Relaxed structures: P21/c MoO2(010) on Pcca BiGaO3(010)

2 cells of MoO2(010) on 1 of BiGaO3(010), with [100] along [100]; the film is strained by +1.5% and −2.3% in the plane and +0.7% along its normal. The learned potential PET-MAD placed the film on the substrate, for up to three pairs of terminations. DFT then relaxed up to 6 Å on each side of the interface, with the rest of the substrate held and the rest of the film rigid, and the same atoms of each slab alone.

The interface (16 Bi, 16 Ga, 20 Mo and 88 O atoms), relaxed in r2SCAN+rVV10:
140
Lattice="5.4134 0 0 0 9.8779 0 0 0 48" pbc="T T F"
Bi 4.072 3.825 6.574
Bi 4.05 8.764 6.577
O 3.365 0.683 7.267
O 2.163 4.088 7.271
O 4.756 5.623 7.264
O 0.546 9.03 7.271
O 5.036 2.805 8.221
O 3.084 7.744 8.222
Ga 3.898 1.407 8.835
Ga 1.305 3.537 8.76
Ga 4.221 6.343 8.835
Ga 1.401 8.476 8.761
O 2.5 2.376 9.595
O 0.205 7.316 9.594
O 4.879 0.551 10.138
O 3.241 5.491 10.141
O 0.538 4.495 10.155
O 2.169 9.433 10.155
Bi 1.331 1.16 11.368
Bi 4.071 3.86 11.354
Bi 1.375 6.098 11.367
Bi 4.05 8.799 11.351
O 3.219 0.504 12.549
O 2.194 4.435 12.549
O 4.901 5.443 12.549
O 0.512 9.374 12.549
O 0 2.47 13.216
O 2.707 7.408 13.216
Ga 4.06 1.39 13.933
Ga 1.353 3.549 13.933
Ga 4.06 6.329 13.933
Ga 1.353 8.488 13.933
O 2.707 2.47 14.651
O 0 7.408 14.651
O 4.901 0.504 15.318
O 0.512 4.435 15.318
O 3.219 5.443 15.318
O 2.194 9.374 15.318
Bi 1.353 1.125 16.505
Bi 4.06 3.814 16.505
Bi 1.353 6.064 16.505
Bi 4.06 8.753 16.505
O 3.219 0.504 17.692
O 2.194 4.435 17.692
O 4.901 5.443 17.692
O 0.512 9.374 17.692
O 0 2.47 18.359
O 2.707 7.408 18.359
Ga 4.06 1.39 19.076
Ga 1.353 3.549 19.076
Ga 4.06 6.329 19.076
Ga 1.353 8.488 19.076
O 2.707 2.47 19.794
O 0 7.408 19.794
O 4.901 0.504 20.461
O 0.512 4.435 20.461
O 3.219 5.443 20.461
O 2.194 9.374 20.461
Bi 4.038 3.786 21.643
Bi 4.083 8.722 21.635
Bi 1.366 1.078 21.659
Bi 1.343 6.021 21.657
O 3.229 0.417 22.867
O 2.189 4.422 22.882
O 4.896 5.356 22.888
O 0.521 9.345 22.877
O 5.222 2.55 23.403
O 2.894 7.481 23.401
Ga 4.019 1.399 24.233
Ga 1.182 3.556 24.154
Ga 4.098 6.345 24.247
Ga 1.52 8.482 24.159
O 2.345 2.163 24.744
O 0.361 7.098 24.782
O 4.868 0.871 25.737
O 0.683 4.255 25.748
O 2.051 9.218 25.721
O 3.252 5.852 25.77
Bi 1.38 1.15 26.389
Bi 1.32 6.077 26.426
O 4.792 4.495 28.88
O 2.025 9.411 28.897
O 5.359 1.497 29.376
O 2.641 6.441 29.383
Mo 5.408 3.243 30.127
Mo 2.695 8.187 30.149
Mo 1.278 0.524 30.349
Mo 3.998 5.459 30.312
O 1.671 2.356 31.006
O 4.373 7.3 31.003
O 3.017 0.064 31.193
O 0.304 5.007 31.186
O 4.427 2.533 31.651
O 2.908 4.768 31.677
O 1.712 7.473 31.651
O 0.196 9.706 31.697
Mo 4.055 0.841 32.691
Mo 2.766 2.933 32.651
Mo 1.351 5.77 32.686
Mo 0.053 7.863 32.656
O 1.18 3.896 33.564
O 3.885 8.834 33.566
O 2.426 1.262 33.698
O 5.136 6.193 33.699
O 3.779 3.728 34.081
O 1.069 8.664 34.084
O 5.242 1.423 34.17
O 2.539 6.363 34.164
Mo 0.015 3.3 35.067
Mo 2.722 8.239 35.067
Mo 1.372 0.45 35.15
Mo 4.078 5.389 35.15
O 1.538 2.312 36.081
O 4.245 7.25 36.081
O 3.005 0.007 36.165
O 0.298 4.946 36.165
O 4.365 2.491 36.525
O 1.659 7.43 36.525
O 2.91 4.775 36.639
O 0.203 9.714 36.639
Mo 2.733 2.925 37.51
Mo 0.027 7.863 37.51
Mo 4.053 0.815 37.569
Mo 1.346 5.754 37.569
O 2.444 1.25 38.638
O 1.187 3.914 38.559
O 5.15 6.189 38.638
O 3.894 8.853 38.559
O 3.762 3.714 39.051
O 1.056 8.653 39.051
O 5.168 1.382 39.155
O 2.461 6.321 39.155
Mo 0.077 3.233 39.903
Mo 2.784 8.172 39.903
Mo 1.416 0.51 40.01
Mo 4.122 5.449 40.01
O 1.255 2.177 40.987
O 3.962 7.116 40.987
O 4.901 4.339 41.344
O 2.195 9.278 41.344

The strained slab of P21/c MoO2(010) alone (20 Mo and 40 O atoms), relaxed in r2SCAN+rVV10:
60
Lattice="5.4134 0 0 0 9.8779 0 0 0 25.6" pbc="T T F"
O 4.776 4.522 6.581
O 2.07 9.461 6.581
O 5.374 1.557 7.058
O 2.668 6.496 7.058
Mo 0.006 3.291 7.84
Mo 2.712 8.23 7.84
Mo 1.301 0.574 8.015
Mo 4.008 5.513 8.015
O 1.686 2.413 8.691
O 4.393 7.352 8.691
O 3.026 0.118 8.88
O 0.319 5.057 8.879
O 4.434 2.585 9.341
O 1.727 7.524 9.341
O 2.92 4.825 9.373
O 0.213 9.764 9.373
Mo 2.776 2.983 10.345
Mo 0.069 7.922 10.345
Mo 4.07 0.888 10.381
Mo 1.363 5.827 10.381
O 1.192 3.947 11.255
O 3.899 8.886 11.255
O 2.442 1.313 11.391
O 5.149 6.252 11.391
O 3.792 3.781 11.772
O 1.086 8.72 11.772
O 5.257 1.476 11.859
O 2.55 6.415 11.859
Mo 1.385 0.504 12.842
Mo 0.029 3.353 12.759
Mo 4.092 5.443 12.842
Mo 2.735 8.292 12.759
O 1.551 2.365 13.773
O 4.258 7.304 13.773
O 3.018 0.06 13.856
O 0.311 4.999 13.856
O 4.378 2.545 14.217
O 1.672 7.484 14.217
O 2.923 4.829 14.331
O 0.216 9.768 14.331
Mo 2.746 2.978 15.201
Mo 0.04 7.917 15.201
Mo 4.066 0.869 15.261
Mo 1.359 5.807 15.261
O 2.457 1.303 16.329
O 1.2 3.967 16.251
O 5.163 6.242 16.329
O 3.907 8.906 16.251
O 3.775 3.767 16.743
O 1.069 8.706 16.743
O 5.181 1.436 16.846
O 2.474 6.375 16.846
Mo 0.09 3.287 17.595
Mo 2.797 8.226 17.595
Mo 1.429 0.564 17.701
Mo 4.135 5.503 17.701
O 1.268 2.231 18.678
O 3.975 7.17 18.678
O 4.915 4.393 19.036
O 2.208 9.332 19.036
